Relaxed structures: Pnma SrNbO3(010) on P42/nmc ZrO2(001)

2 cells of SrNbO3(010) on 5 of ZrO2(001), with [101] along [120]; the film is strained by +0.2% and +0.0% in the plane and +0.0% along its normal. The learned potential PET-MAD placed the film on the substrate, for up to three pairs of terminations. DFT then relaxed up to 6 Å on each side of the interface, with the rest of the substrate held and the rest of the film rigid, and the same atoms of each slab alone.

The interface (12 Nb, 106 O, 12 Sr and 35 Zr atoms), relaxed in r2SCAN+rVV10:
165
Lattice="3.5958 7.1917 0 -7.1917 3.5958 0 0 0 43.2" pbc="T T F"
O -5.412 3.603 6.775
O -1.817 3.603 6.775
O 1.779 3.603 6.775
O -1.817 7.199 6.775
O 1.779 7.199 6.775
Zr -1.815 1.804 7.723
Zr -5.41 5.4 7.723
Zr -1.815 5.4 7.723
Zr 1.781 5.4 7.723
Zr -1.815 8.995 7.723
O -3.612 1.808 8.66
O -0.016 1.808 8.66
O -3.612 5.404 8.66
O -0.016 5.404 8.66
O -3.612 9 8.66
O -5.41 3.605 9.392
O -1.815 3.605 9.392
O 1.781 3.605 9.392
O -1.815 7.201 9.392
O 1.781 7.201 9.392
Zr -3.615 3.597 10.363
Zr -0.019 3.597 10.363
Zr -3.615 7.193 10.363
Zr -0.019 7.193 10.363
Zr 3.577 7.193 10.363
O -0.006 1.799 11.368
O -3.602 5.395 11.368
O -0.006 5.395 11.368
O -3.602 8.991 11.368
O -0.006 8.991 11.368
O -5.395 3.596 11.973
O -1.799 3.596 11.973
O 1.796 3.596 11.973
O -1.8 7.192 11.973
O 1.796 7.192 11.973
Zr -1.798 1.798 12.982
Zr -5.394 5.394 12.982
Zr -1.798 5.394 12.982
Zr 1.798 5.394 12.982
Zr -1.798 8.99 12.982
O -3.596 1.798 14.023
O 0 1.798 14.023
O -3.596 5.394 14.023
O 0 5.394 14.023
O -3.596 8.99 14.023
O -5.394 3.596 14.542
O -1.798 3.596 14.542
O 1.798 3.596 14.542
O -1.798 7.192 14.542
O 1.798 7.192 14.542
Zr 0 0 15.583
Zr -3.596 3.596 15.583
Zr 0 3.596 15.583
Zr -3.596 7.192 15.583
Zr 0 7.192 15.583
O -3.596 1.798 16.624
O 0 1.798 16.624
O -3.596 5.394 16.624
O 0 5.394 16.624
O -3.596 8.99 16.624
O -5.394 3.596 17.142
O -1.798 3.596 17.142
O 1.798 3.596 17.142
O -1.798 7.192 17.142
O 1.798 7.192 17.142
Zr -1.798 1.798 18.183
Zr -5.394 5.394 18.183
Zr -1.798 5.394 18.183
Zr 1.798 5.394 18.183
Zr -1.798 8.99 18.183
O -3.595 1.816 19.203
O 0.004 1.825 19.215
O -3.602 5.418 19.191
O 0.003 5.42 19.203
O -3.592 8.994 19.211
O -5.405 3.615 19.789
O -1.812 3.622 19.762
O 1.791 3.622 19.798
O -1.795 7.211 19.766
O 1.803 7.214 19.784
Zr 0.006 0.026 20.814
Zr -3.597 3.624 20.79
Zr -0.015 3.575 20.795
Zr -3.574 7.237 20.763
Zr 0.016 7.201 20.802
O -3.596 5.443 21.743
O -0.177 1.787 21.791
O -0.08 5.382 21.781
O -3.693 9.017 21.812
O -0.08 9.02 21.777
O -1.832 3.585 22.414
O -1.873 7.266 22.425
O 1.627 3.53 22.507
O -5.463 3.661 22.491
O 1.622 7.164 22.469
Zr -1.819 1.772 23.331
Zr -1.932 5.41 23.287
Zr 1.656 5.313 23.391
Zr -1.878 9.049 23.381
Zr -5.386 5.424 23.671
O -3.631 1.947 24.346
O -3.566 5.114 24.305
O -0.075 1.188 24.374
O -0.224 5.694 24.405
O -3.685 8.777 24.372
O -5.486 6.06 26.002
O -2.727 7.026 26.219
Nb -4.474 7.948 26.191
Nb -2.997 2.473 26.291
O -4.753 3.362 26.339
Nb -6.594 4.383 26.319
O -1.91 4.268 26.353
Nb -0.923 6.005 26.353
O -1.123 1.613 26.621
O -0.106 7.827 26.615
O 0.822 5.176 26.698
O -3.763 9.754 26.763
Sr -3.744 5.17 28.032
Sr -0.174 3.417 28.231
Sr -1.933 8.76 28.21
O -2.9 2.569 28.325
O -6.319 4.585 28.335
O -1.221 6.106 28.349
Sr 1.63 7.011 28.297
O -4.597 7.569 28.304
O -3.656 9.643 30.126
O 0.788 5.287 30.171
Nb -4.658 7.87 30.237
Nb -2.897 2.527 30.278
O -4.62 3.508 30.266
O -1.853 4.233 30.284
Nb -6.445 4.313 30.273
Nb -1.082 6.065 30.298
O -1.131 1.486 30.419
O -0.282 7.942 30.395
O -5.681 6.163 30.547
O -2.909 6.895 30.523
O -2.915 2.713 32.313
Sr -0.239 3.358 32.258
O -6.34 4.107 32.312
Sr -3.84 5.176 32.256
O -0.947 5.905 32.312
Sr 1.554 6.974 32.256
O -4.713 8.107 32.313
Sr -2.037 8.752 32.258
O -1.139 1.429 34.116
O -5.727 6.19 34.139
O -2.937 6.823 34.116
O -0.333 7.988 34.139
Nb -2.844 2.515 34.331
Nb -6.432 4.297 34.328
Nb -1.039 6.095 34.328
Nb -4.642 7.909 34.331
O -4.555 3.587 34.494
O -1.765 4.212 34.473
O 0.838 5.385 34.494
O -3.563 9.606 34.473
Sr 0.014 3.361 36.155
Sr -3.621 5.335 36.156
Sr 1.773 7.133 36.156
Sr -1.784 8.755 36.155
O -2.836 2.203 36.31
O -6.649 4.536 36.31
O -1.255 6.333 36.31
O -4.634 7.596 36.31

The strained slab of Pnma SrNbO3(010) alone (12 Nb, 36 O and 12 Sr atoms), relaxed in r2SCAN+rVV10:
60
Lattice="3.5958 7.1917 0 -7.1917 3.5958 0 0 0 23.04" pbc="T T F"
O -1.248 1.814 6.478
O -5.746 6.319 6.488
O -3.046 7.208 6.478
O -0.353 8.116 6.488
Nb -3.034 2.703 6.596
O -4.837 3.626 6.624
Nb -6.644 4.536 6.596
O -2.136 4.513 6.615
O 0.556 5.424 6.624
Nb -1.25 6.334 6.596
Nb -4.832 8.097 6.596
O -3.934 9.907 6.615
Sr -0.333 3.636 8.413
Sr -3.923 5.412 8.411
Sr 1.471 7.21 8.411
Sr -2.131 9.03 8.413
O 0.491 1.038 8.511
O -3.004 2.593 8.511
O -1.307 6.432 8.511
O -4.802 7.987 8.511
O -4.754 3.809 10.384
O -1.96 4.415 10.403
O 0.64 5.607 10.384
O -3.758 9.809 10.403
Nb -3.059 2.72 10.509
Nb -6.649 4.504 10.509
Nb -1.255 6.302 10.509
Nb -4.857 8.114 10.509
O 1.254 2.808 10.634
O -0.544 8.202 10.634
O -1.348 1.629 10.651
O -3.146 7.023 10.651
O -3.109 2.926 12.54
Sr -0.432 3.572 12.485
O -6.534 4.321 12.54
O 2.285 4.724 12.54
Sr -4.033 5.39 12.483
O -1.14 6.119 12.54
Sr 1.36 7.188 12.483
Sr -2.231 8.965 12.485
O -1.333 1.643 14.343
O -3.131 7.036 14.343
O 1.271 2.808 14.366
O -0.526 8.201 14.366
Nb -3.037 2.728 14.558
Nb -6.626 4.51 14.555
Nb -1.232 6.308 14.555
Nb -4.835 8.122 14.558
O -4.749 3.801 14.721
O -1.959 4.425 14.7
O 0.645 5.599 14.721
O -3.757 9.819 14.7
Sr -0.179 3.574 16.382
Sr -3.815 5.548 16.383
Sr 1.579 7.346 16.383
Sr -1.977 8.968 16.382
O 0.349 1.153 16.538
O -3.029 2.416 16.538
O -1.449 6.547 16.538
O -4.827 7.81 16.538

The interface (12 Nb, 106 O, 12 Sr and 35 Zr atoms), relaxed in r2SCAN+rVV10:
165
Lattice="3.5958 7.1917 0 -7.1917 3.5958 0 0 0 43.2" pbc="T T F"
O -5.412 3.603 6.612
O -1.817 3.603 6.612
O 1.779 3.603 6.612
O -1.817 7.199 6.612
O 1.779 7.199 6.612
Zr -1.815 1.804 7.56
Zr -5.41 5.4 7.56
Zr -1.815 5.4 7.56
Zr 1.781 5.4 7.56
Zr -1.815 8.995 7.56
O -3.612 1.808 8.497
O -0.016 1.808 8.497
O -3.612 5.404 8.497
O -0.016 5.404 8.497
O -3.612 9 8.497
O -5.41 3.605 9.229
O -1.815 3.605 9.229
O 1.781 3.605 9.229
O -1.815 7.201 9.229
O 1.781 7.201 9.229
Zr -3.615 3.597 10.2
Zr -0.019 3.597 10.2
Zr -3.615 7.193 10.2
Zr -0.019 7.193 10.2
Zr 3.577 7.193 10.2
O -0.006 1.799 11.205
O -3.602 5.395 11.205
O -0.006 5.395 11.205
O -3.602 8.991 11.205
O -0.006 8.991 11.205
O -5.395 3.596 11.81
O -1.799 3.596 11.81
O 1.796 3.596 11.81
O -1.8 7.192 11.81
O 1.796 7.192 11.81
Zr -1.798 1.798 12.819
Zr -5.394 5.394 12.819
Zr -1.798 5.394 12.819
Zr 1.798 5.394 12.819
Zr -1.798 8.99 12.819
O -3.596 1.798 13.86
O 0 1.798 13.86
O -3.596 5.394 13.86
O 0 5.394 13.86
O -3.596 8.99 13.86
O -5.394 3.596 14.379
O -1.798 3.596 14.379
O 1.798 3.596 14.379
O -1.798 7.192 14.379
O 1.798 7.192 14.379
Zr 0 0 15.42
Zr -3.596 3.596 15.42
Zr 0 3.596 15.42
Zr -3.596 7.192 15.42
Zr 0 7.192 15.42
O -3.596 1.798 16.461
O 0 1.798 16.461
O -3.596 5.394 16.461
O 0 5.394 16.461
O -3.596 8.99 16.461
O -5.394 3.596 16.979
O -1.798 3.596 16.979
O 1.798 3.596 16.979
O -1.798 7.192 16.979
O 1.798 7.192 16.979
Zr -1.798 1.798 18.02
Zr -5.394 5.394 18.02
Zr -1.798 5.394 18.02
Zr 1.798 5.394 18.02
Zr -1.798 8.99 18.02
O -0.002 1.813 19.038
O -3.594 5.412 19.038
O -0.001 5.392 19.039
O -3.591 8.989 19.046
O 0 8.988 19.057
O -5.392 3.598 19.611
O -1.813 3.592 19.621
O 1.792 3.603 19.613
O -1.798 7.205 19.637
O 1.794 7.194 19.605
Zr -3.595 3.558 20.639
Zr -0.001 3.578 20.623
Zr -3.593 7.21 20.631
Zr 0.019 7.222 20.628
Zr -3.589 10.777 20.628
O -0.017 1.782 21.603
O -3.637 5.381 21.619
O -0.107 5.408 21.619
O -3.708 8.998 21.622
O -0.044 8.983 21.649
O -5.485 3.539 22.276
O -1.824 3.553 22.311
O 1.7 3.598 22.266
O 1.727 7.226 22.271
O -1.965 7.236 22.352
Zr -5.41 5.357 23.15
Zr -1.893 5.386 23.224
Zr 1.621 5.422 23.161
Zr -1.851 1.798 23.311
Zr -1.961 8.988 23.347
O 0.048 1.774 24.229
O -3.7 5.119 24.232
O -0.087 5.655 24.243
O -3.84 8.991 24.25
O -0.089 8.988 24.301
Sr -3.052 3.587 26.334
Sr -0.732 7.185 26.331
O -1.811 0.947 26.524
O -1.959 9.696 26.519
O -0.595 4.196 26.631
O -3.173 6.477 26.636
Sr 0.549 1.795 26.659
Sr -4.343 8.918 26.669
O 1.72 3.58 28.234
O -4.594 4.49 28.248
O 0.728 6.234 28.276
Nb -0.142 4.427 28.439
Nb -3.644 6.255 28.442
O -0.068 8.98 28.438
O 3.488 7.101 28.549
Nb 1.684 8.029 28.465
Nb -1.863 9.841 28.464
O -0.927 2.568 28.78
O -2.774 8.077 28.787
O -1.917 5.297 28.864
Sr 0.822 1.724 30.518
O -5.31 2.811 30.467
Sr -2.767 3.498 30.488
O 0.155 4.487 30.475
Sr 2.615 5.299 30.515
O -3.951 6.229 30.474
Sr -0.985 7.086 30.481
O 1.525 7.907 30.471
O -0.808 2.561 32.393
O -1.983 5.169 32.367
O 3.41 6.967 32.367
O -2.606 7.955 32.393
Nb -0.088 4.452 32.504
Nb -3.696 6.247 32.504
Nb 1.697 8.045 32.504
Nb -1.886 9.845 32.504
O -3.595 1.945 32.622
O 1.798 3.743 32.622
O -4.777 4.546 32.6
O 0.616 6.344 32.6
O -0.211 4.42 34.509
O -3.575 6.27 34.51
O 1.819 8.068 34.51
O -2.009 9.814 34.509
Sr 0.797 1.793 34.63
Sr -2.816 3.585 34.633
Sr 2.577 5.383 34.633
Sr -1.001 7.186 34.63
O 1.693 3.572 36.406
O -4.598 4.47 36.419
Nb -0.122 4.475 36.446
Nb -3.686 6.28 36.447
O 0.796 6.268 36.419
Nb 1.708 8.078 36.447
O -0.105 8.966 36.406
Nb -1.92 9.869 36.446
O -1.01 2.676 36.515
O -1.899 5.378 36.526
O 3.495 7.176 36.526
O -2.808 8.07 36.515

The strained slab of Pnma SrNbO3(010) alone (12 Nb, 36 O and 12 Sr atoms), relaxed in r2SCAN+rVV10:
60
Lattice="3.5958 7.1917 0 -7.1917 3.5958 0 0 0 23.04" pbc="T T F"
O -1.641 0.852 6.519
O -0.333 4.349 6.518
O -3.439 6.246 6.519
O -2.131 9.742 6.518
Sr 0.689 1.777 6.695
Sr -2.741 3.659 6.694
Sr 2.653 5.457 6.694
Sr -1.108 7.17 6.694
O -3.629 1.885 8.316
O 1.764 3.683 8.316
O -4.739 4.513 8.35
O 0.655 6.311 8.35
Nb -0.096 4.449 8.476
Nb -3.71 6.243 8.477
Nb 1.684 8.041 8.477
Nb -1.894 9.843 8.476
O -0.864 2.575 8.632
O -2.662 7.969 8.632
O -1.97 5.203 8.665
O 3.424 7.001 8.665
O -5.315 2.698 10.474
O 0.079 4.496 10.474
O -3.886 6.212 10.475
O 1.508 8.01 10.475
Sr 0.802 1.677 10.591
Sr -2.771 3.484 10.591
Sr 2.623 5.282 10.591
Sr -0.996 7.071 10.591
O -0.815 2.549 12.406
O -1.989 5.156 12.38
O 3.404 6.954 12.38
O -2.612 7.942 12.406
Nb -0.094 4.439 12.517
Nb -3.702 6.234 12.517
Nb 1.691 8.032 12.517
Nb -1.892 9.833 12.517
O -3.602 1.932 12.635
O 1.792 3.73 12.635
O -4.784 4.533 12.613
O 0.61 6.331 12.613
O -0.217 4.407 14.522
O -3.581 6.258 14.523
O 1.813 8.055 14.523
O -2.015 9.801 14.522
Sr 0.791 1.78 14.643
Sr -2.822 3.572 14.646
Sr 2.571 5.37 14.646
Sr -1.007 7.173 14.643
O 1.687 3.559 16.419
O -4.604 4.457 16.432
O 0.79 6.255 16.432
O -0.111 8.953 16.419
O -1.017 2.663 16.528
Nb -0.129 4.462 16.459
O -1.905 5.365 16.538
Nb -3.692 6.267 16.46
O 3.489 7.163 16.538
O -2.814 8.057 16.528
Nb 1.702 8.065 16.46
Nb -1.926 9.856 16.459
